Relaxed structures: Sr0.5Ca0.5ZrO3/La0.5Y0.5ScO3 on KNbO3(001)

Each layer is strained to the substrate's lattice, and an alloy is one ordered cell. In a superlattice, the layers' middles were held while the interfaces relaxed.

Bulk Sr0.5Ca0.5ZrO3, strained in its (001) plane, started from a⁻a⁻c⁺ tilts (Sr0.5Ca0.5ZrO3), relaxed in r2SCAN:
{"group": "P2_1/m", "cell": {"a": 5.652, "b": 8.233, "c": 5.652, "beta": 90.0}, "sites": [["Ca", "2e", 0.0019, 0.25, 0.5352], ["O", "2e", 0.0705, 0.75, 0.0488], ["O", "2e", 0.4093, 0.75, 0.5044], ["O", "4f", 0.1954, 0.0542, 0.3046], ["O", "4f", 0.3042, 0.031, 0.8039], ["Sr", "2e", 0.4934, 0.25, 0.0355], ["Zr", "2a", 0, 0, 0], ["Zr", "2d", 0.5, 0, 0.5]]}

Bulk Sr0.5Ca0.5ZrO3, strained in its (001) plane, started from a⁻a⁻c⁻ tilts (Sr0.5Ca0.5ZrO3), relaxed in r2SCAN:
{"group": "P2/c", "cell": {"a": 5.652, "b": 5.652, "c": 8.302, "beta": 90.06}, "sites": [["Ca", "2f", 0.5, 0.0132, 0.75], ["O", "2e", 0, 0.0523, 0.75], ["O", "2f", 0.5, 0.4286, 0.75], ["O", "4g", 0.1897, 0.3108, 0.0227], ["O", "4g", 0.3146, 0.1862, 0.4663], ["Sr", "2e", 0, 0.4949, 0.75], ["Zr", "2a", 0, 0, 0], ["Zr", "2b", 0.5, 0.5, 0]]}

A superlattice of the two layers (6 Ca, 5 La, 72 O, 11 Sc, 7 Sr, 6 Y and 13 Zr atoms), relaxed in r2SCAN:
120
Lattice="5.652 0 0 0 5.652 0 0 0 48.8067" pbc="T T T"
O 4.01 1.22 0.457
O 4.517 3.967 0.526
O 0.544 0.324 2.01
Y 5.549 2.531 1.992
O 2.133 2.961 2.005
La 2.863 5.425 2.013
O 4.548 3.931 3.486
O 3.98 1.161 3.579
Sc 0.001 0.004 4.005
Sc 2.838 2.837 4.022
O 1.697 4.524 4.43
O 1.118 1.733 4.535
La 2.776 0.264 6.017
O 3.54 2.67 6.017
Y 0.093 3.113 6.016
O 5.097 5.332 6.013
O 1.106 1.728 7.498
O 1.685 4.512 7.583
Sc 0 0 8.018
Sc 2.826 2.826 8.018
O 3.967 1.14 8.453
O 4.546 3.924 8.539
O 0.558 0.32 10.023
Y 5.562 2.54 10.023
O 2.115 2.987 10.023
La 2.876 5.391 10.023
O 4.546 3.924 11.507
O 3.967 1.14 11.593
Sc 0 0 12.028
Sc 2.826 2.826 12.028
O 1.106 1.728 12.548
O 1.685 4.512 12.463
La 2.776 0.261 14.032
O 3.537 2.665 14.032
Y 0.09 3.112 14.032
O 5.094 5.332 14.032
O 1.107 1.723 15.512
O 1.682 4.507 15.599
Sc 2.825 2.823 16.041
Sc 5.65 5.65 16.04
O 3.958 1.129 16.471
O 4.543 3.921 16.583
O 0.554 0.312 18.042
O 2.121 2.978 18.039
Y 5.56 2.536 18.075
La 2.874 5.39 18.053
O 3.972 1.151 19.605
O 4.539 3.912 19.591
Sc 0.006 0.006 20.044
Sc 2.795 2.813 20.044
O 1.069 1.735 20.509
O 1.613 4.445 20.465
Y 0.068 3.133 21.914
Sr 2.776 0.24 22.005
O 3.502 2.741 22.093
O 5.174 5.349 22.099
O 1.059 1.785 23.563
O 1.663 4.52 23.761
Zr 5.63 0.041 24.092
Zr 2.849 2.847 24.091
O 3.907 1.122 24.424
O 4.523 3.967 24.581
O 0.418 0.298 26.156
Ca 5.627 2.646 26.175
O 2.293 2.877 26.154
Sr 2.859 5.449 26.18
O 4.537 3.95 27.774
O 3.936 1.127 27.956
Zr 0 0.011 28.218
Zr 2.817 2.833 28.217
O 1.717 4.556 28.478
O 1.099 1.735 28.669
Sr 2.788 0.204 30.284
O 3.334 2.805 30.278
Ca 0.007 3.03 30.287
O 5.254 5.384 30.278
O 1.104 1.722 31.895
O 1.719 4.543 32.087
Zr 0 0 32.341
Zr 2.826 2.826 32.341
O 3.933 1.109 32.596
O 4.548 3.93 32.788
O 0.398 0.276 34.4
Ca 5.641 2.627 34.4
O 2.314 2.851 34.4
Sr 2.863 5.452 34.4
O 4.548 3.93 36.011
O 3.933 1.109 36.203
Zr 0 0 36.458
Zr 2.826 2.826 36.458
O 1.719 4.543 36.713
O 1.104 1.722 36.904
Sr 2.789 0.2 38.516
O 3.338 2.801 38.516
Ca 0.011 3.025 38.516
O 5.254 5.376 38.516
O 1.104 1.72 40.125
O 1.717 4.542 40.313
Zr 2.823 2.826 40.569
Zr 5.651 5.651 40.581
O 3.931 1.11 40.829
O 4.544 3.929 41.02
O 0.398 0.273 42.63
Ca 5.631 2.62 42.633
O 2.304 2.856 42.628
Sr 2.857 5.454 42.627
O 4.543 3.931 44.244
O 3.933 1.119 44.415
Zr 5.643 0.003 44.71
Zr 2.819 2.829 44.669
O 1.72 4.546 44.95
O 1.104 1.728 45.13
Sr 2.786 0.209 46.727
O 3.346 2.774 46.746
Ca 0 3.04 46.728
O 5.234 5.382 46.738
O 1.078 1.779 48.376
O 1.779 4.615 48.551
Sc 0.02 0 48.768
Zr 2.778 2.844 48.755
